Relaxed structures from a DFT study of the Ga vacancy at the Ga core of the 30° Shockley partial in GaAs (F-43m)

They can include metastable forms and reference structures, such as a clean host or a free molecule. Learned potentials proposed many of the starting structures, and made any amorphous part.

The defect in the perfect supercell (As288Ga287, charge -1), relaxed in r2SCAN:
575
Lattice="20.8284 -19.6372 0 20.8284 19.6372 0 0 0 16.0337" pbc="T T T"
As 11.576 -10.638 0
Ga 13.889 -9.819 -0.001
As 13.883 -7.362 -0.001
As 20.826 -7.366 -0.002
Ga 9.253 -6.539 0.001
As 9.252 -4.082 -0.001
As 16.195 -4.086 -0.001
Ga 18.509 -3.267 -0.001
As 18.51 -0.812 0.002
Ga 20.826 0.002 -0.001
As 20.829 2.455 0.004
Ga 16.199 3.303 0.002
Ga 23.143 3.275 0.001
Ga 30.088 3.273 0
As 23.147 5.728 0.007
As 30.089 5.729 0.001
As 16.2 5.758 0.007
Ga 18.525 6.54 0.019
Ga 25.459 6.55 0.003
Ga 32.405 6.542 -0.001
As 18.544 8.983 0.047
As 25.461 9.004 0.006
Ga 20.841 9.815 0.02
Ga 27.773 9.824 0.002
As 20.805 12.267 0.008
As 27.768 12.279 0.003
Ga 23.119 13.088 0.004
Ga 13.922 9.937 0.051
Ga 16.104 13.02 0.052
Ga 19.672 -16.371 2.001
As 19.678 -13.914 2.001
As 26.623 -13.903 2.001
Ga 15.047 -13.101 2
Ga 21.994 -13.092 1.999
As 15.046 -10.643 2.002
As 22 -10.636 1.998
As 28.945 -10.627 2
Ga 10.419 -9.816 2.004
Ga 17.36 -9.822 2.002
Ga 24.32 -9.817 1.993
As 10.412 -7.359 2.005
As 17.353 -7.365 2.002
As 24.326 -7.362 1.988
As 31.286 -7.352 2.004
Ga 12.726 -6.539 2.003
Ga 19.667 -6.546 2
Ga 26.655 -6.548 1.977
As 5.775 -4.086 2.003
As 12.723 -4.083 2.003
As 19.666 -4.09 2.001
As 26.616 -4.093 1.992
As 33.562 -4.135 2.005
Ga 8.09 -3.265 2.003
Ga 15.037 -3.261 2.002
Ga 21.981 -3.273 1.997
Ga 28.929 -3.273 1.998
Ga 35.865 -3.296 1.991
As 1.149 -0.823 2.003
As 8.095 -0.81 2.003
As 15.037 -0.805 2.002
As 21.983 -0.82 2.001
As 28.931 -0.82 1.992
As 35.87 -0.837 2.001
Ga 3.462 0 2.003
Ga 10.409 0.015 2.003
Ga 17.352 0.015 2.004
Ga 24.297 0.001 1.999
Ga 31.26 -0.039 1.978
Ga 38.181 -0.015 2.001
As 31.251 2.428 1.989
As 38.187 2.444 2.001
As 3.472 2.456 2.002
As 10.415 2.47 2.003
As 17.353 2.47 2.008
As 24.301 2.455 2.003
Ga 5.786 3.28 2.002
Ga 12.728 3.298 2.004
Ga 19.673 3.272 2.011
Ga 26.615 3.276 2
Ga 33.563 3.253 1.994
As 19.679 5.721 2.021
As 26.619 5.731 2.004
As 33.562 5.713 1.999
As 12.733 5.751 2.004
Ga 21.989 6.546 2.012
Ga 8.11 6.558 2.001
Ga 15.05 6.57 2.023
Ga 28.932 6.55 2.002
As 15.048 9.013 2.036
As 21.998 9 2.021
As 28.934 9.005 2.004
Ga 10.434 9.834 1.991
Ga 17.361 9.818 2.035
Ga 24.305 9.822 2.013
As 17.349 12.267 2.036
As 24.288 12.276 2.01
Ga 19.655 13.079 2.024
Ga 26.602 13.096 2.006
As 19.654 15.536 2.004
Ga 21.966 16.358 2.005
Ga 33.643 -6.605 2.061
As 20.828 -17.187 4.007
Ga 23.142 -16.365 4.007
As 16.205 -13.916 4.006
As 23.148 -13.909 4.006
Ga 18.52 -13.095 4.006
Ga 25.464 -13.088 4.006
As 11.576 -10.64 4.007
As 18.521 -10.639 4.005
As 25.467 -10.634 4.004
Ga 13.889 -9.82 4.006
Ga 20.838 -9.82 4.003
Ga 27.784 -9.814 4.003
As 13.883 -7.362 4.007
As 20.833 -7.364 3.998
As 27.783 -7.36 4
Ga 9.253 -6.54 4.008
Ga 16.196 -6.542 4.005
Ga 23.151 -6.548 3.99
Ga 30.104 -6.545 3.991
As 9.25 -4.084 4.008
As 16.193 -4.085 4.006
As 23.139 -4.093 3.999
As 30.084 -4.09 3.998
As 37.017 -4.106 4.011
Ga 4.616 -3.271 4.01
Ga 11.565 -3.262 4.008
Ga 18.508 -3.267 4.004
Ga 25.453 -3.274 3.994
Ga 32.406 -3.29 3.991
As 4.622 -0.816 4.008
As 11.567 -0.807 4.008
As 18.508 -0.812 4.007
As 25.457 -0.818 3.998
As 32.401 -0.83 4.001
As 39.337 -0.829 4.009
Ga 6.937 0.007 4.008
Ga 13.881 0.016 4.008
Ga 20.827 -0.003 4.006
Ga 27.771 0.004 3.994
Ga 34.716 -0.014 4.004
As 20.832 2.448 4.01
As 34.717 2.444 4.005
As 6.943 2.462 4.007
As 13.884 2.471 4.01
As 27.773 2.458 4
Ga 9.258 3.287 4.008
Ga 16.2 3.289 4.019
Ga 23.145 3.273 4.008
Ga 30.092 3.266 3.991
Ga 37.031 3.264 4.006
As 9.264 5.74 4.008
As 16.2 5.742 4.031
As 23.151 5.726 4.012
As 30.091 5.724 4
Ga 18.518 6.547 4.023
Ga 25.462 6.549 4.008
Ga 32.407 6.539 4.004
Ga 11.579 6.568 4.011
As 11.582 9.019 4.011
As 18.522 8.997 4.032
As 25.469 9.003 4.011
Ga 13.905 9.83 4.049
Ga 20.832 9.818 4.023
Ga 27.778 9.824 4.009
As 20.819 12.271 4.031
As 27.767 12.279 4.01
Ga 16.197 13.071 4.049
Ga 23.131 13.089 4.02
As 23.131 15.545 4.011
Ga 18.499 16.35 4.011
Ga 20.82 19.63 4.008
As 13.883 12.277 4.142
Ga 19.671 -16.37 6.012
As 19.675 -13.914 6.012
As 26.62 -13.905 6.012
Ga 15.048 -13.096 6.011
Ga 21.99 -13.094 6.012
As 15.047 -10.639 6.011
As 21.992 -10.638 6.01
As 28.939 -10.628 6.012
Ga 10.419 -9.817 6.011
Ga 17.362 -9.82 6.009
Ga 24.309 -9.819 6.01
As 10.412 -7.36 6.013
As 17.356 -7.363 6.008
As 24.291 -7.365 6
As 31.246 -7.353 6.011
Ga 12.726 -6.54 6.012
Ga 19.671 -6.545 6.003
Ga 26.602 -6.543 5.991
As 5.777 -4.087 6.015
As 12.723 -4.084 6.012
As 19.665 -4.089 6.007
As 26.603 -4.088 5.998
As 33.549 -4.098 6.012
Ga 8.092 -3.266 6.014
Ga 15.037 -3.263 6.012
Ga 21.981 -3.274 6.004
Ga 28.916 -3.264 5.992
Ga 35.867 -3.29 6.022
As 1.15 -0.823 6.014
As 8.095 -0.811 6.013
As 15.037 -0.807 6.014
As 21.984 -0.82 6.009
As 28.922 -0.81 5.999
As 35.868 -0.831 6.013
Ga 3.464 0 6.013
Ga 10.41 0.013 6.013
Ga 17.354 0.008 6.015
Ga 24.298 0 6.003
Ga 31.237 0.01 5.992
Ga 38.181 -0.012 6.014
As 38.186 2.446 6.012
As 3.471 2.455 6.012
As 10.415 2.468 6.014
As 17.357 2.461 6.02
As 24.302 2.455 6.01
As 31.242 2.463 6.002
Ga 5.786 3.278 6.012
Ga 12.73 3.293 6.016
Ga 19.677 3.267 6.014
Ga 26.616 3.277 6.006
Ga 33.563 3.264 6.011
As 12.732 5.746 6.019
As 19.685 5.715 6.015
As 26.619 5.731 6.011
As 33.563 5.722 6.011
Ga 21.995 6.543 6.017
Ga 28.934 6.547 6.006
Ga 8.108 6.556 6.014
Ga 15.047 6.573 6.041
As 22.005 8.996 6.016
As 28.934 9.003 6.012
Ga 10.429 9.83 6.021
Ga 17.36 9.819 6.033
Ga 24.311 9.82 6.015
As 24.297 12.274 6.021
Ga 19.65 13.081 6.041
Ga 26.609 13.095 6.017
As 19.658 15.537 6.019
Ga 21.97 16.358 6.017
As 15.039 9.026 6.067
As 17.334 12.27 6.067
Ga 33.57 -6.554 6.179
As 20.827 -17.19 8.017
Ga 23.141 -16.367 8.017
As 16.203 -13.918 8.017
As 23.149 -13.911 8.017
Ga 18.517 -13.098 8.017
Ga 25.465 -13.088 8.018
As 11.577 -10.636 8.017
As 18.517 -10.641 8.015
As 25.47 -10.634 8.017
Ga 13.89 -9.817 8.016
Ga 20.831 -9.822 8.014
Ga 27.789 -9.81 8.02
As 13.886 -7.361 8.015
As 20.82 -7.366 8.01
As 27.745 -7.356 7.998
Ga 9.255 -6.54 8.018
Ga 16.2 -6.542 8.014
Ga 23.132 -6.546 8.004
Ga 30.051 -6.527 7.976
As 9.253 -4.084 8.018
As 16.195 -4.086 8.015
As 23.134 -4.092 8.008
As 30.061 -4.074 7.994
As 37.008 -4.114 8.033
Ga 4.615 -3.272 8.021
Ga 11.566 -3.261 8.018
Ga 18.511 -3.269 8.014
Ga 25.446 -3.27 8.002
Ga 32.371 -3.248 7.977
As 4.622 -0.816 8.019
As 11.569 -0.805 8.018
As 18.512 -0.814 8.018
As 25.451 -0.815 8.008
As 32.384 -0.798 7.999
As 39.333 -0.834 8.02
Ga 6.937 0.009 8.018
Ga 13.883 0.018 8.019
Ga 20.829 0 8.015
Ga 27.765 0.009 8.002
Ga 34.713 -0.021 8.021
As 34.716 2.44 8.018
As 6.945 2.463 8.018
As 13.886 2.474 8.023
As 20.832 2.452 8.02
As 27.77 2.462 8.01
Ga 9.26 3.292 8.017
Ga 16.203 3.29 8.026
Ga 23.146 3.272 8.016
Ga 30.084 3.283 8.006
Ga 37.029 3.26 8.018
As 9.267 5.745 8.02
As 16.209 5.743 8.037
As 23.151 5.726 8.021
As 30.089 5.736 8.013
Ga 18.532 6.531 8.019
Ga 25.463 6.548 8.018
Ga 32.406 6.545 8.015
Ga 11.583 6.58 8.022
As 11.586 9.03 8.033
As 18.556 8.974 8.002
As 25.464 9.003 8.022
Ga 20.851 9.811 8.019
Ga 27.776 9.821 8.018
As 20.821 12.263 8.037
As 27.77 12.277 8.021
Ga 23.132 13.087 8.027
As 23.129 15.542 8.023
Ga 18.489 16.343 8.023
Ga 20.816 19.626 8.018
Ga 13.899 9.881 8.085
Ga 16.148 13.059 8.085
As 13.809 12.329 8.293
Ga 19.666 -16.379 10.022
As 19.673 -13.921 10.021
As 26.628 -13.901 10.023
Ga 15.047 -13.096 10.021
Ga 21.987 -13.098 10.021
As 15.046 -10.639 10.021
As 21.989 -10.641 10.019
As 28.959 -10.618 10.027
Ga 10.418 -9.816 10.021
Ga 17.36 -9.82 10.02
Ga 24.305 -9.821 10.018
As 10.414 -7.36 10.022
As 17.355 -7.363 10.02
As 24.281 -7.366 10.01
As 31.167 -7.333 9.983
Ga 12.728 -6.54 10.021
Ga 19.67 -6.545 10.019
Ga 26.587 -6.54 9.998
As 5.78 -4.086 10.023
As 12.725 -4.083 10.021
As 19.666 -4.09 10.019
As 26.596 -4.085 10.006
As 33.502 -4.033 9.984
Ga 8.094 -3.263 10.023
Ga 15.039 -3.263 10.02
Ga 21.981 -3.273 10.016
Ga 28.906 -3.258 9.999
As 35.864 -0.856 10.028
As 1.144 -0.831 10.023
As 8.099 -0.805 10.022
As 15.04 -0.807 10.022
As 21.984 -0.819 10.02
As 28.916 -0.805 10.006
Ga 3.46 -0.002 10.024
Ga 10.413 0.021 10.023
Ga 17.356 0.01 10.023
Ga 24.299 0.001 10.016
Ga 31.227 0.021 9.999
Ga 38.171 -0.028 10.027
As 38.183 2.434 10.023
As 3.472 2.454 10.022
As 10.422 2.479 10.022
As 17.358 2.464 10.029
As 24.302 2.455 10.021
As 31.238 2.471 10.011
Ga 5.788 3.283 10.023
Ga 12.734 3.307 10.028
Ga 19.676 3.275 10.026
Ga 26.615 3.277 10.018
Ga 33.56 3.267 10.019
As 19.681 5.725 10.032
As 26.618 5.731 10.023
As 33.561 5.724 10.02
As 12.748 5.766 10.025
Ga 21.993 6.545 10.026
Ga 28.932 6.548 10.021
Ga 8.117 6.569 10.027
Ga 15.06 6.581 10.048
As 21.995 8.998 10.032
As 28.933 9.004 10.023
Ga 17.404 9.789 9.987
Ga 24.304 9.819 10.027
As 24.296 12.274 10.03
Ga 19.65 13.067 10.048
Ga 26.609 13.095 10.025
As 19.645 15.518 10.025
Ga 21.96 16.351 10.029
Ga 31.28 -9.775 10.051
Ga 35.843 -3.325 10.051
As 15.086 9.033 10.053
As 17.347 12.226 10.052
Ga 33.415 -6.447 10.443
As 20.81 -17.221 12.024
Ga 23.128 -16.383 12.025
As 16.203 -13.918 12.024
As 23.141 -13.923 12.024
Ga 18.516 -13.098 12.024
Ga 25.459 -13.095 12.024
As 11.575 -10.637 12.026
As 18.517 -10.641 12.024
As 25.463 -10.639 12.023
Ga 13.889 -9.818 12.025
Ga 20.832 -9.821 12.024
Ga 27.782 -9.816 12.021
As 13.885 -7.361 12.025
As 20.826 -7.365 12.024
As 27.713 -7.362 12.011
Ga 9.255 -6.54 12.027
Ga 16.198 -6.542 12.024
Ga 23.141 -6.546 12.023
Ga 30.003 -6.536 11.965
As 36.91 -4.381 12.004
As 9.254 -4.083 12.026
As 16.196 -4.086 12.025
As 23.136 -4.092 12.021
As 30.06 -4.075 11.993
Ga 4.62 -3.265 12.027
Ga 11.567 -3.261 12.025
Ga 18.511 -3.268 12.024
Ga 25.449 -3.272 12.017
Ga 32.362 -3.202 11.965
As 39.293 -0.916 12.021
As 4.631 -0.807 12.025
As 11.57 -0.804 12.025
As 18.512 -0.813 12.027
As 25.454 -0.817 12.021
As 32.377 -0.768 12.012
Ga 6.949 0.026 12.025
Ga 13.884 0.019 12.026
Ga 20.828 0.001 12.025
Ga 27.768 0.006 12.017
Ga 34.714 -0.016 12.022
As 34.715 2.443 12.024
As 6.968 2.489 12.024
As 13.889 2.475 12.028
As 20.831 2.454 12.03
As 27.77 2.46 12.023
Ga 9.289 3.337 12.024
Ga 16.204 3.294 12.035
Ga 23.145 3.275 12.026
Ga 30.086 3.273 12.025
Ga 37.028 3.261 12.024
As 16.211 5.747 12.045
As 23.148 5.728 12.031
As 30.089 5.729 12.026
As 9.331 5.81 12.021
Ga 25.46 6.548 12.028
Ga 32.404 6.543 12.025
Ga 18.528 6.558 12.037
Ga 11.664 6.702 12.021
As 18.517 9.002 12.045
As 25.463 9.003 12.031
As 11.805 9.208 12.003
Ga 20.826 9.808 12.037
Ga 27.774 9.822 12.028
Ga 14.237 10.268 12.046
As 20.82 12.262 12.046
As 27.77 12.278 12.029
Ga 15.901 12.613 12.044
Ga 23.131 13.088 12.036
As 23.133 15.544 12.029
Ga 18.399 16.224 12.022
Ga 20.783 19.584 12.025
As 33.626 -6.599 13.141
As 31.301 -7.29 13.9
As 33.507 -4.173 13.9
Ga 19.66 -16.387 14.026
As 19.671 -13.926 14.027
As 26.642 -13.889 14.023
Ga 15.046 -13.098 14.028
Ga 21.986 -13.1 14.027
As 15.046 -10.64 14.029
As 21.99 -10.643 14.027
As 28.999 -10.59 14.009
Ga 10.417 -9.816 14.03
Ga 17.36 -9.82 14.028
Ga 24.307 -9.821 14.027
As 10.413 -7.36 14.031
As 17.355 -7.364 14.028
As 24.297 -7.366 14.031
Ga 12.726 -6.54 14.029
Ga 19.67 -6.545 14.028
Ga 26.61 -6.543 14.033
As 5.78 -4.085 14.031
As 12.724 -4.083 14.029
As 19.667 -4.089 14.028
As 26.606 -4.088 14.021
Ga 35.854 -3.389 13.977
Ga 8.094 -3.261 14.029
Ga 15.038 -3.263 14.028
Ga 21.982 -3.273 14.027
Ga 28.92 -3.268 14.002
As 35.852 -0.902 14.01
As 1.144 -0.83 14.028
As 8.1 -0.804 14.029
As 15.04 -0.806 14.03
As 21.984 -0.818 14.029
As 28.922 -0.814 14.022
Ga 38.16 -0.051 14.018
Ga 3.461 0.001 14.026
Ga 10.414 0.023 14.027
Ga 17.355 0.011 14.031
Ga 24.298 0.001 14.026
Ga 31.238 0 14.034
As 38.176 2.416 14.023
As 3.477 2.458 14.027
As 10.422 2.482 14.028
As 17.358 2.465 14.037
As 24.301 2.456 14.03
As 31.242 2.455 14.032
Ga 5.795 3.291 14.025
Ga 12.733 3.316 14.025
Ga 19.675 3.277 14.034
Ga 26.615 3.276 14.029
Ga 33.56 3.263 14.028
As 19.678 5.727 14.041
As 26.617 5.731 14.032
As 33.561 5.72 14.029
As 12.745 5.777 14.028
Ga 21.99 6.547 14.038
Ga 28.931 6.548 14.031
Ga 8.136 6.587 14.018
Ga 15.051 6.613 14.032
As 21.992 8.999 14.041
As 28.932 9.004 14.032
Ga 24.301 9.82 14.035
Ga 10.517 9.874 13.975
As 24.295 12.275 14.038
Ga 19.616 13.066 14.034
Ga 26.608 13.096 14.033
As 19.635 15.518 14.028
Ga 21.953 16.35 14.025
As 15.062 9.07 14.069
Ga 17.388 9.801 14.095
As 17.303 12.236 14.069
As 20.828 -17.192 16.031
Ga 23.143 -16.365 16.03
As 16.202 -13.926 16.029
As 23.155 -13.908 16.029
Ga 18.515 -13.102 16.03
Ga 25.474 -13.083 16.026
As 18.517 -10.644 16.031
As 25.487 -10.627 16.022
Ga 20.832 -9.823 16.031
Ga 27.814 -9.807 16.015
As 27.842 -7.355 15.999
Ga 16.197 -6.542 16.032
Ga 23.142 -6.548 16.032
Ga 30.185 -6.52 16.007
As 23.14 -4.093 16.029
As 30.071 -4.081 16.015
As 37.001 -4.143 16.024
Ga 32.409 -3.377 16.007
Ga 4.611 -3.271 16.032
Ga 11.566 -3.26 16.032
Ga 25.455 -3.272 16.026
As 32.415 -0.89 16
As 4.622 -0.815 16.031
As 11.569 -0.803 16.031
As 25.454 -0.817 16.029
As 39.329 -0.841 16.029
Ga 6.937 0.011 16.032
Ga 13.882 0.023 16.031
Ga 27.769 0 16.027
Ga 34.718 -0.045 16.016
As 34.716 2.421 16.023
As 6.947 2.467 16.031
As 13.885 2.48 16.031
As 27.772 2.456 16.031
Ga 37.027 3.25 16.027
Ga 9.261 3.298 16.031
As 9.273 5.753 16.029
Ga 11.586 6.597 16.032
As 11.611 9.047 16.023
As 13.783 12.349 15.997
As 23.124 15.543 16.031
Ga 18.475 16.334 16.032
Ga 20.813 19.624 16.031
